Relaxed structures: F-43m BeSe(100) on Pbam PbZrO3(001)

10 cells of BeSe(100) on 2 of PbZrO3(001), with [02-1] along [100]; the film is strained by +2.4% and +2.0% in the plane and −1.8% along its normal. The learned potential PET-MAD placed the film on the substrate, for up to three pairs of terminations. DFT then relaxed up to 6 Å on each side of the interface, with the rest of the substrate held and the rest of the film rigid, and the same atoms of each slab alone.

The interface (70 Be, 144 O, 48 Pb, 70 Se and 48 Zr atoms), relaxed in r2SCAN+rVV10:
380
Lattice="11.761 0 0 0 11.8044 0 0 0 53.76" pbc="T T F"
Pb 0.816 1.592 6.508
Pb 6.697 1.592 6.508
Pb 3.759 4.315 6.507
Pb 9.639 4.315 6.507
Pb 1.85 7.668 6.85
Pb 7.73 7.668 6.85
O 4.185 7.847 6.812
O 10.065 7.847 6.812
O 1.24 9.854 6.811
O 7.12 9.854 6.811
Pb 4.792 10.034 6.844
Pb 10.672 10.034 6.844
O 4.606 2.264 6.974
O 10.486 2.264 6.974
O 1.671 3.641 6.974
O 7.551 3.641 6.974
O 0.28 0.316 8.401
O 6.161 0.316 8.401
O 3.228 5.578 8.406
O 9.108 5.578 8.406
O 0.258 6.092 8.643
O 6.138 6.092 8.643
O 3.192 11.617 8.639
O 9.073 11.617 8.639
Zr 4.489 7.271 8.777
Zr 10.369 7.271 8.777
Zr 1.544 10.436 8.776
Zr 7.425 10.436 8.776
Zr 4.364 1.495 8.912
Zr 10.244 1.495 8.912
Zr 1.427 4.406 8.911
Zr 7.307 4.406 8.911
O 2.529 8.52 8.917
O 8.41 8.52 8.917
O 5.467 9.186 8.916
O 11.347 9.186 8.916
O 2.973 2.888 9.418
O 8.853 2.888 9.418
O 0.034 3.013 9.416
O 5.915 3.013 9.416
O 4.12 7.146 10.841
O 10.001 7.146 10.841
O 1.182 10.557 10.84
O 7.062 10.557 10.84
O 4.71 1.018 10.92
O 10.591 1.018 10.92
Pb 1.242 1.543 10.899
Pb 7.123 1.543 10.899
Pb 4.179 4.365 10.899
Pb 10.06 4.365 10.899
O 1.774 4.884 10.921
O 7.654 4.884 10.921
Pb 1.685 7.46 10.909
Pb 7.566 7.46 10.909
Pb 4.629 10.252 10.911
Pb 10.509 10.252 10.911
O 0.182 2.816 12.683
O 6.062 2.816 12.683
O 3.122 3.086 12.683
O 9.002 3.086 12.683
O 2.759 8.718 12.683
O 8.639 8.718 12.683
O 5.699 8.989 12.683
O 11.579 8.989 12.683
Zr 4.36 1.469 12.948
Zr 10.241 1.469 12.948
Zr 1.42 4.433 12.948
Zr 7.301 4.433 12.948
Zr 4.46 7.371 12.948
Zr 10.341 7.371 12.948
Zr 1.52 10.335 12.948
Zr 7.401 10.335 12.948
O 2.94 0 13.128
O 8.821 0 13.128
O 0 5.902 13.128
O 5.88 5.902 13.128
O 0 0 13.335
O 5.88 0 13.335
O 2.94 5.902 13.335
O 8.821 5.902 13.335
Pb 1.189 1.45 14.993
Pb 7.069 1.45 14.993
O 4.562 1.858 14.993
O 10.443 1.858 14.993
O 1.622 4.045 14.993
O 7.502 4.045 14.993
Pb 4.129 4.452 14.993
Pb 10.009 4.452 14.993
Pb 1.752 7.352 14.993
Pb 7.632 7.352 14.993
O 4.259 7.76 14.993
O 10.139 7.76 14.993
O 1.319 9.947 14.993
O 7.199 9.947 14.993
Pb 4.692 10.354 14.993
Pb 10.572 10.354 14.993
O 0 0 16.651
O 5.88 0 16.651
O 2.94 5.902 16.651
O 8.821 5.902 16.651
O 2.94 0 16.858
O 8.821 0 16.858
O 0 5.902 16.858
O 5.88 5.902 16.858
Zr 4.36 1.469 17.038
Zr 10.241 1.469 17.038
Zr 1.42 4.433 17.038
Zr 7.301 4.433 17.038
Zr 4.46 7.371 17.038
Zr 10.341 7.371 17.038
Zr 1.52 10.335 17.038
Zr 7.401 10.335 17.038
O 0.182 2.816 17.304
O 6.062 2.816 17.304
O 3.122 3.086 17.304
O 9.002 3.086 17.304
O 2.759 8.718 17.304
O 8.639 8.718 17.304
O 5.699 8.989 17.304
O 11.579 8.989 17.304
O 4.705 1.11 19.09
O 10.585 1.11 19.09
Pb 1.231 1.52 19.09
Pb 7.112 1.52 19.09
Pb 4.172 4.382 19.09
Pb 10.052 4.382 19.09
O 1.764 4.792 19.09
O 7.645 4.792 19.09
O 4.116 7.013 19.09
O 9.997 7.013 19.09
Pb 1.709 7.422 19.09
Pb 7.589 7.422 19.09
Pb 4.649 10.284 19.09
Pb 10.53 10.284 19.09
O 1.176 10.694 19.09
O 7.056 10.694 19.09
O 0.182 2.816 20.875
O 6.062 2.816 20.875
O 3.122 3.086 20.875
O 9.002 3.086 20.875
O 2.759 8.718 20.875
O 8.639 8.718 20.875
O 5.699 8.989 20.875
O 11.579 8.989 20.875
Zr 4.36 1.469 21.141
Zr 10.241 1.469 21.141
Zr 1.42 4.433 21.141
Zr 7.301 4.433 21.141
Zr 4.46 7.371 21.141
Zr 10.341 7.371 21.141
Zr 1.52 10.335 21.141
Zr 7.401 10.335 21.141
O 2.94 0 21.321
O 8.821 0 21.321
O 0 5.902 21.321
O 5.88 5.902 21.321
O 0 0 21.528
O 5.88 0 21.528
O 2.94 5.902 21.528
O 8.821 5.902 21.528
Pb 1.189 1.45 23.186
Pb 7.069 1.45 23.186
O 4.562 1.858 23.186
O 10.443 1.858 23.186
O 1.622 4.045 23.186
O 7.502 4.045 23.186
Pb 4.129 4.452 23.186
Pb 10.009 4.452 23.186
Pb 1.752 7.352 23.186
Pb 7.632 7.352 23.186
O 4.259 7.76 23.186
O 10.139 7.76 23.186
O 1.319 9.947 23.186
O 7.199 9.947 23.186
Pb 4.692 10.354 23.186
Pb 10.572 10.354 23.186
O 0 0 24.844
O 5.88 0 24.844
O 2.94 5.902 24.844
O 8.821 5.902 24.844
O 0.003 5.945 25.077
O 5.873 5.868 25.138
O 8.88 11.728 25.1
O 2.945 11.785 25.079
Zr 4.361 1.498 25.216
Zr 10.219 1.487 25.2
Zr 1.415 4.468 25.21
Zr 4.486 7.378 25.214
Zr 10.293 7.379 25.25
Zr 1.517 10.331 25.189
Zr 7.371 10.321 25.242
Zr 7.337 4.411 25.263
O 11.496 9.038 25.338
O 6.04 2.832 25.43
O 8.944 3.023 25.413
O 2.736 8.68 25.428
O 0.132 2.877 25.51
O 3.019 3.025 25.504
O 8.637 8.751 25.52
O 5.725 8.958 25.516
Pb 1.341 1.58 27.145
Pb 10.403 10.293 27.101
O 10.546 1.075 27.229
Pb 1.688 7.535 27.2
O 4.725 1.221 27.263
Pb 7.137 1.594 27.305
Pb 4.237 4.529 27.32
O 1.743 4.904 27.297
O 4.074 6.972 27.253
O 1.083 10.282 27.257
O 7.137 10.764 27.333
O 7.61 4.45 27.428
O 10.087 7.264 27.381
Pb 4.638 10.349 27.384
Pb 10.187 4.29 27.475
Pb 7.459 7.481 27.513
O 0.158 2.889 28.676
O 2.958 8.812 28.775
O 5.859 8.852 28.822
O 2.905 0.005 28.941
O 2.938 3.074 29.013
O 5.979 2.763 29.146
O 5.713 5.8 29.064
O 8.782 0.162 29.248
Zr 10.488 1.241 29.231
Zr 4.236 1.568 29.207
Zr 1.318 4.48 29.204
O 11.374 5.628 29.177
O 8.668 8.854 29.237
Zr 1.626 10.377 29.192
Zr 4.444 7.439 29.254
Zr 7.461 10.483 29.335
Zr 7.118 4.415 29.391
Zr 10.265 7.318 29.378
O 0.044 11.612 29.435
O 9.285 3.146 29.463
O 5.606 11.66 29.637
O 2.969 5.933 29.747
O 8.293 6.23 29.692
O 11.741 8.662 29.804
Be 9.65 3.193 30.943
Be 7.854 7.085 30.905
Be 5.427 11.793 31.129
Be 3.077 5.431 31.175
Be 0.139 9.193 31.227
Se 11.473 2.188 31.813
Se 5.959 7.844 31.822
Se 3.613 0.948 31.928
Se 2.273 9.214 31.887
Se 4.763 4.444 31.976
Se 1.101 5.56 32.02
Se 7.96 3.494 32.12
Se 10.402 10.38 32.1
Se 7.208 11.39 32.141
Se 9.582 6.926 32.176
Be 11.077 0.343 33.215
Be 4.123 2.722 33.245
Be 5.317 6.18 33.244
Be 1.729 7.404 33.246
Be 2.868 10.943 33.206
Be 7.603 1.533 33.314
Be 0.511 3.851 33.259
Be 6.454 9.664 33.286
Be 8.802 5.128 33.37
Be 9.968 8.7 33.425
Se 2.304 3.245 34.497
Se 3.517 6.834 34.493
Se 4.645 10.319 34.488
Se 1.139 11.602 34.481
Se 9.369 0.954 34.556
Se 5.839 2.095 34.561
Se 10.559 4.464 34.576
Se 7.026 5.679 34.605
Se 0.016 8.014 34.587
Se 8.165 9.16 34.631
Be 5.248 0.305 35.79
Be 1.735 1.514 35.792
Be 9.963 2.7 35.823
Be 6.439 3.873 35.818
Be 2.898 5.045 35.765
Be 11.152 6.242 35.822
Be 4.073 8.586 35.793
Be 0.578 9.811 35.793
Be 8.774 10.971 35.817
Be 7.603 7.414 35.861
Se 3.494 0.924 37.073
Se 11.727 2.104 37.073
Se 8.198 3.285 37.073
Se 4.67 4.465 37.073
Se 1.142 5.646 37.073
Se 9.374 6.826 37.073
Se 5.846 8.007 37.073
Se 2.318 9.187 37.073
Se 10.551 10.367 37.073
Se 7.022 11.548 37.073
Be 11.139 0.334 38.339
Be 7.61 1.514 38.339
Be 4.082 2.695 38.339
Be 0.554 3.875 38.339
Be 8.787 5.056 38.339
Be 5.258 6.236 38.339
Be 1.73 7.416 38.339
Be 9.963 8.597 38.339
Be 6.434 9.777 38.339
Be 2.906 10.958 38.339
Se 9.374 0.924 39.605
Se 5.846 2.104 39.605
Se 2.318 3.285 39.605
Se 10.551 4.465 39.605
Se 7.022 5.646 39.605
Se 3.494 6.826 39.605
Se 11.727 8.007 39.605
Se 8.198 9.187 39.605
Se 4.67 10.367 39.605
Se 1.142 11.548 39.605
Be 5.258 0.334 40.87
Be 1.73 1.514 40.87
Be 9.963 2.695 40.87
Be 6.434 3.875 40.87
Be 2.906 5.056 40.87
Be 11.139 6.236 40.87
Be 7.61 7.416 40.87
Be 4.082 8.597 40.87
Be 0.554 9.777 40.87
Be 8.787 10.958 40.87
Se 3.494 0.924 42.136
Se 11.727 2.104 42.136
Se 8.198 3.285 42.136
Se 4.67 4.465 42.136
Se 1.142 5.646 42.136
Se 9.374 6.826 42.136
Se 5.846 8.007 42.136
Se 2.318 9.187 42.136
Se 10.551 10.367 42.136
Se 7.022 11.548 42.136
Be 11.138 0.335 43.384
Be 7.61 1.515 43.392
Be 4.081 2.696 43.384
Be 0.553 3.876 43.392
Be 8.786 5.057 43.384
Be 5.258 6.237 43.392
Be 1.729 7.418 43.384
Be 9.962 8.597 43.392
Be 6.434 9.779 43.384
Be 2.905 10.958 43.392
Se 9.378 0.92 44.652
Se 5.84 2.107 44.653
Se 2.322 3.281 44.652
Se 10.545 4.468 44.653
Se 7.026 5.642 44.652
Se 3.488 6.828 44.653
Se 11.73 8.003 44.652
Se 8.193 9.189 44.653
Se 4.674 10.364 44.652
Se 1.136 11.55 44.653
Be 5.259 0.331 45.938
Be 1.731 1.514 45.94
Be 9.963 2.692 45.938
Be 6.436 3.875 45.94
Be 2.907 5.053 45.938
Be 11.14 6.236 45.94
Be 7.611 7.413 45.938
Be 4.083 8.597 45.94
Be 0.555 9.774 45.938
Be 8.788 10.958 45.94
Se 3.452 0.79 47.246
Se 0.012 2.239 47.248
Se 8.156 3.151 47.246
Se 4.716 4.6 47.248
Se 1.1 5.512 47.246
Se 9.421 6.961 47.248
Se 5.804 7.873 47.246
Se 2.364 9.322 47.248
Se 10.509 10.234 47.246
Se 7.069 11.683 47.248
Be 11.151 0.332 47.278
Be 4.095 2.692 47.278
Be 8.799 5.053 47.278
Be 1.743 7.414 47.278
Be 6.447 9.775 47.278

The strained slab of F-43m BeSe(100) alone (70 Be and 70 Se atoms), relaxed in r2SCAN+rVV10:
140
Lattice="11.761 0 0 0 11.8044 0 0 0 28.8" pbc="T T F"
Be 5.255 0.331 6.681
Be 9.96 2.692 6.682
Be 2.903 5.052 6.683
Be 7.609 7.416 6.715
Be 0.551 9.773 6.683
Se 3.355 0.965 6.764
Se 0.098 2.055 6.764
Se 8.06 3.327 6.765
Se 4.803 4.417 6.765
Se 1.003 5.686 6.766
Se 9.508 6.777 6.769
Se 5.708 8.048 6.769
Se 2.451 9.137 6.766
Se 10.412 10.407 6.766
Se 7.155 11.499 6.765
Be 11.136 0.329 8.085
Be 7.607 1.511 8.085
Be 4.079 2.691 8.084
Be 0.551 3.87 8.085
Be 8.784 5.051 8.087
Be 5.255 6.232 8.086
Be 1.727 7.411 8.086
Be 9.962 8.591 8.087
Be 6.429 9.775 8.086
Be 2.903 10.954 8.085
Se 9.373 0.923 9.373
Se 5.842 2.096 9.373
Se 2.316 3.283 9.374
Se 10.547 4.457 9.374
Se 7.02 5.643 9.376
Se 3.49 6.818 9.375
Se 11.726 8.004 9.375
Se 8.195 9.18 9.376
Se 4.668 10.366 9.375
Se 1.138 11.54 9.374
Be 5.255 0.329 10.634
Be 1.727 1.509 10.632
Be 9.96 2.689 10.634
Be 6.431 3.868 10.633
Be 2.903 5.05 10.634
Be 11.136 6.23 10.633
Be 7.608 7.411 10.635
Be 4.079 8.591 10.633
Be 0.552 9.772 10.634
Be 8.784 10.954 10.633
Se 3.491 0.918 11.897
Se 11.724 2.098 11.897
Se 8.196 3.279 11.897
Se 4.667 4.459 11.897
Se 1.139 5.64 11.897
Se 9.372 6.82 11.897
Se 5.843 8.001 11.897
Se 2.315 9.181 11.897
Se 10.548 10.361 11.897
Se 7.02 11.542 11.897
Be 11.136 0.328 13.163
Be 7.608 1.508 13.163
Be 4.079 2.688 13.163
Be 0.551 3.869 13.163
Be 8.784 5.049 13.163
Be 5.255 6.23 13.163
Be 1.727 7.41 13.163
Be 9.96 8.591 13.163
Be 6.432 9.771 13.163
Be 2.903 10.951 13.163
Se 9.372 0.918 14.428
Se 5.843 2.098 14.428
Se 2.315 3.279 14.428
Se 10.548 4.459 14.428
Se 7.02 5.64 14.428
Se 3.491 6.82 14.428
Se 11.724 8.001 14.428
Se 8.196 9.181 14.428
Se 4.667 10.361 14.428
Se 1.139 11.542 14.428
Be 5.255 0.328 15.694
Be 1.727 1.508 15.694
Be 9.96 2.688 15.694
Be 6.432 3.869 15.694
Be 2.903 5.049 15.694
Be 11.136 6.23 15.694
Be 7.608 7.41 15.694
Be 4.079 8.591 15.694
Be 0.551 9.771 15.694
Be 8.784 10.951 15.694
Se 3.491 0.918 16.96
Se 11.724 2.098 16.96
Se 8.196 3.279 16.96
Se 4.667 4.459 16.96
Se 1.139 5.64 16.96
Se 9.372 6.82 16.96
Se 5.843 8.001 16.96
Se 2.315 9.181 16.96
Se 10.548 10.361 16.96
Se 7.02 11.542 16.96
Be 11.135 0.329 18.208
Be 7.607 1.509 18.216
Be 4.079 2.69 18.208
Be 0.551 3.87 18.216
Be 8.783 5.051 18.208
Be 5.255 6.231 18.216
Be 1.726 7.412 18.208
Be 9.959 8.591 18.216
Be 6.431 9.773 18.208
Be 2.903 10.952 18.216
Se 9.376 0.914 19.476
Se 5.838 2.101 19.477
Se 2.319 3.275 19.476
Se 10.542 4.461 19.477
Se 7.023 5.636 19.476
Se 3.485 6.822 19.477
Se 11.728 7.997 19.476
Se 8.19 9.183 19.477
Se 4.671 10.358 19.476
Se 1.133 11.544 19.477
Be 5.256 0.325 20.762
Be 1.729 1.508 20.765
Be 9.961 2.686 20.762
Be 6.433 3.869 20.765
Be 2.904 5.046 20.762
Be 11.137 6.23 20.765
Be 7.609 7.407 20.762
Be 4.081 8.591 20.765
Be 0.552 9.768 20.762
Be 8.785 10.952 20.765
Be 11.149 0.326 22.102
Se 3.449 0.784 22.07
Se 0.009 2.233 22.072
Be 4.092 2.686 22.102
Se 8.154 3.145 22.07
Se 4.714 4.594 22.072
Be 8.796 5.047 22.102
Se 1.097 5.506 22.07
Se 9.418 6.955 22.072
Be 1.74 7.408 22.102
Se 5.802 7.867 22.07
Se 2.361 9.316 22.072
Be 6.444 9.769 22.102
Se 10.506 10.228 22.07
Se 7.066 11.677 22.072

The interface (70 Be, 144 O, 48 Pb, 70 Se and 48 Zr atoms), relaxed in r2SCAN+rVV10:
380
Lattice="11.761 0 0 0 11.8044 0 0 0 53.76" pbc="T T F"
Pb 1.123 1.361 6.609
Pb 7.004 1.361 6.609
Pb 4.069 4.543 6.617
Pb 9.95 4.543 6.617
Pb 1.805 7.257 6.625
Pb 7.685 7.257 6.625
Pb 4.75 10.448 6.624
Pb 10.63 10.448 6.624
O 4.814 0.945 6.748
O 10.695 0.945 6.748
O 1.878 4.953 6.749
O 7.758 4.953 6.749
O 1.06 10.867 6.749
O 6.94 10.867 6.749
O 3.997 6.843 6.75
O 9.878 6.843 6.75
O 0.334 2.697 8.429
O 6.214 2.697 8.429
O 3.272 3.201 8.428
O 9.153 3.201 8.428
O 2.614 8.608 8.429
O 8.494 8.608 8.429
O 5.556 9.095 8.424
O 11.436 9.095 8.424
Zr 4.384 1.483 8.714
Zr 10.265 1.483 8.714
Zr 1.443 4.419 8.715
Zr 7.323 4.419 8.715
Zr 4.435 7.383 8.714
Zr 10.315 7.383 8.714
Zr 1.496 10.324 8.714
Zr 7.376 10.324 8.714
O 5.875 5.896 8.782
O 11.756 5.896 8.782
O 2.944 11.802 8.785
O 8.825 11.802 8.785
O 2.935 5.903 9.253
O 8.816 5.903 9.253
O 5.878 11.8 9.254
O 11.758 11.8 9.254
Pb 1.174 1.439 10.789
Pb 7.054 1.439 10.789
O 4.551 1.85 10.777
O 10.432 1.85 10.777
O 1.608 4.05 10.777
O 7.488 4.05 10.777
Pb 4.113 4.468 10.79
Pb 9.993 4.468 10.79
Pb 1.763 7.347 10.791
Pb 7.644 7.347 10.791
O 4.275 7.749 10.777
O 10.155 7.749 10.777
O 1.337 9.956 10.777
O 7.217 9.956 10.777
Pb 4.701 10.369 10.791
Pb 10.581 10.369 10.791
O 0 0 12.441
O 5.88 0 12.441
O 2.94 5.902 12.441
O 8.821 5.902 12.441
O 2.94 0 12.648
O 8.821 0 12.648
O 0 5.902 12.648
O 5.88 5.902 12.648
Zr 4.36 1.469 12.829
Zr 10.241 1.469 12.829
Zr 1.42 4.433 12.829
Zr 7.301 4.433 12.829
Zr 4.46 7.371 12.829
Zr 10.341 7.371 12.829
Zr 1.52 10.335 12.829
Zr 7.401 10.335 12.829
O 0.182 2.816 13.094
O 6.062 2.816 13.094
O 3.122 3.086 13.094
O 9.002 3.086 13.094
O 2.759 8.718 13.094
O 8.639 8.718 13.094
O 5.699 8.989 13.094
O 11.579 8.989 13.094
O 4.705 1.11 14.88
O 10.585 1.11 14.88
Pb 1.231 1.52 14.88
Pb 7.112 1.52 14.88
Pb 4.172 4.382 14.88
Pb 10.052 4.382 14.88
O 1.764 4.792 14.88
O 7.645 4.792 14.88
O 4.116 7.013 14.88
O 9.997 7.013 14.88
Pb 1.709 7.422 14.88
Pb 7.589 7.422 14.88
Pb 4.649 10.284 14.88
Pb 10.53 10.284 14.88
O 1.176 10.694 14.88
O 7.056 10.694 14.88
O 0.182 2.816 16.666
O 6.062 2.816 16.666
O 3.122 3.086 16.666
O 9.002 3.086 16.666
O 2.759 8.718 16.666
O 8.639 8.718 16.666
O 5.699 8.989 16.666
O 11.579 8.989 16.666
Zr 4.36 1.469 16.931
Zr 10.241 1.469 16.931
Zr 1.42 4.433 16.931
Zr 7.301 4.433 16.931
Zr 4.46 7.371 16.931
Zr 10.341 7.371 16.931
Zr 1.52 10.335 16.931
Zr 7.401 10.335 16.931
O 2.94 0 17.112
O 8.821 0 17.112
O 0 5.902 17.112
O 5.88 5.902 17.112
O 0 0 17.319
O 5.88 0 17.319
O 2.94 5.902 17.319
O 8.821 5.902 17.319
Pb 1.189 1.45 18.976
Pb 7.069 1.45 18.976
O 4.562 1.858 18.976
O 10.443 1.858 18.976
O 1.622 4.045 18.976
O 7.502 4.045 18.976
Pb 4.129 4.452 18.976
Pb 10.009 4.452 18.976
Pb 1.752 7.352 18.976
Pb 7.632 7.352 18.976
O 4.259 7.76 18.976
O 10.139 7.76 18.976
O 1.319 9.947 18.976
O 7.199 9.947 18.976
Pb 4.692 10.354 18.976
Pb 10.572 10.354 18.976
O 0 0 20.634
O 5.88 0 20.634
O 2.94 5.902 20.634
O 8.821 5.902 20.634
O 2.94 0 20.841
O 8.821 0 20.841
O 0 5.902 20.841
O 5.88 5.902 20.841
Zr 4.36 1.469 21.022
Zr 10.241 1.469 21.022
Zr 1.42 4.433 21.022
Zr 7.301 4.433 21.022
Zr 4.46 7.371 21.022
Zr 10.341 7.371 21.022
Zr 1.52 10.335 21.022
Zr 7.401 10.335 21.022
O 0.182 2.816 21.287
O 6.062 2.816 21.287
O 3.122 3.086 21.287
O 9.002 3.086 21.287
O 2.759 8.718 21.287
O 8.639 8.718 21.287
O 5.699 8.989 21.287
O 11.579 8.989 21.287
O 4.705 1.11 23.073
O 10.585 1.11 23.073
Pb 1.231 1.52 23.073
Pb 7.112 1.52 23.073
Pb 4.172 4.382 23.073
Pb 10.052 4.382 23.073
O 1.764 4.792 23.073
O 7.645 4.792 23.073
O 4.116 7.013 23.073
O 9.997 7.013 23.073
Pb 1.709 7.422 23.073
Pb 7.589 7.422 23.073
Pb 4.649 10.284 23.073
Pb 10.53 10.284 23.073
O 1.176 10.694 23.073
O 7.056 10.694 23.073
O 3.077 3.031 24.745
O 8.974 3.06 24.801
O 6.009 2.877 24.89
O 8.631 8.735 24.884
O 5.714 8.997 24.858
O 11.535 8.992 24.863
O 0.17 2.821 24.957
O 2.784 8.714 24.958
Zr 4.405 1.457 25.132
Zr 10.246 1.462 25.082
Zr 7.34 4.399 25.131
Zr 1.449 4.451 25.092
Zr 10.293 7.342 25.145
Zr 4.492 7.368 25.104
Zr 1.518 10.329 25.089
Zr 7.349 10.357 25.143
O 8.828 11.785 25.178
O 2.881 0.024 25.26
O 0.018 5.922 25.27
O 5.975 5.922 25.289
O 3.013 5.881 25.449
O 5.907 0.071 25.473
O 11.736 11.796 25.482
O 8.819 5.896 25.574
Pb 1.455 1.464 27.025
Pb 10.487 10.362 26.968
O 9.986 1.664 27.147
O 1.848 4.099 27.113
O 1.16 9.899 27.123
O 4.131 1.873 27.2
Pb 4.231 4.655 27.168
Pb 7.437 7.201 27.232
Pb 1.73 7.367 27.232
O 4.602 7.499 27.167
O 10.165 7.82 27.247
Pb 7.392 1.385 27.286
O 7.555 3.945 27.258
Pb 10.021 4.336 27.297
O 7.363 10.229 27.264
Pb 4.58 10.178 27.406
O 11.661 5.853 28.729
O 2.983 8.828 28.749
O 2.847 0.01 28.773
O 0.156 2.808 28.776
O 8.784 5.831 28.814
O 11.743 11.63 28.789
O 2.987 5.967 28.873
Zr 1.293 4.404 29.014
O 5.983 5.876 29.015
Zr 1.58 10.304 29.04
O 8.726 0.094 29.071
Zr 10.418 1.298 29.072
Zr 10.287 7.261 29.144
O 5.73 9.066 29.097
Zr 4.227 1.647 29.155
O 5.962 2.759 29.152
Zr 4.504 7.401 29.231
Zr 7.243 4.294 29.278
Zr 7.407 10.324 29.265
O 5.625 0.004 29.423
O 9.251 3.083 29.522
O 8.431 8.57 29.73
O 0.01 8.687 29.668
O 2.973 3.261 29.767
Be 7.929 7.76 30.936
Be 5.431 11.748 30.938
Be 9.644 3.007 30.989
Be 3.104 4.157 31.012
Be 0.198 9.065 31.125
Se 11.458 1.911 31.747
Se 1.297 5.276 31.745
Se 5.914 7.744 31.847
Se 2.308 9.029 31.791
Se 3.614 0.751 31.85
Se 9.523 6.667 31.922
Se 4.91 4.265 31.991
Se 10.425 10.225 31.975
Se 7.16 11.233 32.015
Se 7.944 3.293 32.108
Be 0.531 3.632 33.063
Be 1.788 7.18 33.072
Be 2.888 10.75 33.129
Be 11.068 0.151 33.156
Be 7.603 1.345 33.239
Be 4.186 2.505 33.188
Be 5.331 6.041 33.21
Be 9.989 8.465 33.237
Be 6.412 9.522 33.212
Be 8.789 4.945 33.277
Se 2.312 3.051 34.381
Se 10.595 4.287 34.428
Se 3.511 6.641 34.402
Se 0.029 7.785 34.416
Se 4.642 10.15 34.43
Se 1.144 11.4 34.391
Se 9.365 0.754 34.476
Se 5.857 1.885 34.507
Se 7.048 5.509 34.536
Se 8.194 8.976 34.493
Be 5.255 0.111 35.718
Be 1.744 1.321 35.689
Be 9.98 2.52 35.708
Be 6.454 3.69 35.73
Be 2.902 4.847 35.663
Be 11.167 6.046 35.701
Be 4.077 8.394 35.701
Be 0.583 9.597 35.67
Be 8.788 10.769 35.717
Be 7.625 7.247 35.76
Se 3.505 0.732 36.971
Se 11.738 1.912 36.971
Se 8.21 3.093 36.971
Se 4.681 4.273 36.971
Se 1.153 5.454 36.971
Se 9.386 6.634 36.971
Se 5.857 7.814 36.971
Se 2.329 8.995 36.971
Se 10.562 10.175 36.971
Se 7.033 11.356 36.971
Be 11.15 0.141 38.237
Be 7.621 1.322 38.237
Be 4.093 2.502 38.237
Be 0.565 3.683 38.237
Be 8.797 4.863 38.237
Be 5.269 6.044 38.237
Be 1.741 7.224 38.237
Be 9.974 8.405 38.237
Be 6.445 9.585 38.237
Be 2.917 10.765 38.237
Se 9.386 0.732 39.503
Se 5.857 1.912 39.503
Se 2.329 3.093 39.503
Se 10.562 4.273 39.503
Se 7.033 5.454 39.503
Se 3.505 6.634 39.503
Se 11.738 7.814 39.503
Se 8.21 8.995 39.503
Se 4.681 10.175 39.503
Se 1.153 11.356 39.503
Be 5.269 0.141 40.769
Be 1.741 1.322 40.769
Be 9.974 2.502 40.769
Be 6.445 3.683 40.769
Be 2.917 4.863 40.769
Be 11.15 6.044 40.769
Be 7.621 7.224 40.769
Be 4.093 8.405 40.769
Be 0.565 9.585 40.769
Be 8.797 10.765 40.769
Se 3.505 0.732 42.035
Se 11.738 1.912 42.035
Se 8.21 3.093 42.035
Se 4.681 4.273 42.035
Se 1.153 5.454 42.035
Se 9.386 6.634 42.035
Se 5.857 7.814 42.035
Se 2.329 8.995 42.035
Se 10.562 10.175 42.035
Se 7.033 11.356 42.035
Be 11.149 0.143 43.282
Be 7.621 1.323 43.291
Be 4.092 2.504 43.282
Be 0.564 3.683 43.291
Be 8.797 4.865 43.282
Be 5.269 6.044 43.291
Be 1.74 7.226 43.282
Be 9.973 8.405 43.291
Be 6.445 9.587 43.282
Be 2.917 10.766 43.291
Se 9.389 0.728 44.551
Se 5.851 1.914 44.552
Se 2.333 3.089 44.551
Se 10.556 4.275 44.552
Se 7.037 5.45 44.551
Se 3.499 6.636 44.552
Se 11.742 7.811 44.551
Se 8.204 8.997 44.552
Se 4.685 10.172 44.551
Se 1.147 11.358 44.552
Be 5.27 0.139 45.836
Be 1.742 1.322 45.839
Be 9.975 2.499 45.836
Be 6.447 3.683 45.839
Be 2.918 4.86 45.836
Be 11.151 6.044 45.839
Be 7.622 7.221 45.836
Be 4.095 8.405 45.839
Be 0.566 9.582 45.836
Be 8.799 10.766 45.839
Se 3.463 0.598 47.144
Se 0.023 2.047 47.146
Se 8.168 2.959 47.144
Se 4.728 4.408 47.146
Se 1.111 5.32 47.144
Se 9.432 6.769 47.146
Se 5.815 7.681 47.144
Se 2.375 9.13 47.146
Se 10.52 10.042 47.144
Se 7.08 11.491 47.146
Be 11.162 0.139 47.177
Be 4.106 2.5 47.177
Be 8.81 4.861 47.177
Be 1.754 7.222 47.177
Be 6.458 9.583 47.177
